Relaxed crystal structures

CdZn3Te4 (R3m), relaxed in r2SCAN+rVV10:
{"group": "R3m", "cell": {"a": 4.375, "c": 43.061}, "sites": [["Cd", "3a", 0, 0, 0], ["Zn", "3a", 0, 0, 0.2459], ["Zn", "3a", 0, 0, 0.4987], ["Zn", "3a", 0, 0, 0.7513], ["Te", "3a", 0, 0, 0.065], ["Te", "3a", 0, 0, 0.307], ["Te", "3a", 0, 0, 0.5599], ["Te", "3a", 0, 0, 0.8125]]}

Cd3ZnTe4 (R3m), relaxed in r2SCAN+rVV10:
{"group": "R3m", "cell": {"a": 4.535, "c": 44.692}, "sites": [["Zn", "3a", 0, 0, 0], ["Cd", "3a", 0, 0, 0.2531], ["Cd", "3a", 0, 0, 0.5006], ["Cd", "3a", 0, 0, 0.7483], ["Te", "3a", 0, 0, 0.0591], ["Te", "3a", 0, 0, 0.3163], ["Te", "3a", 0, 0, 0.5636], ["Te", "3a", 0, 0, 0.8113]]}
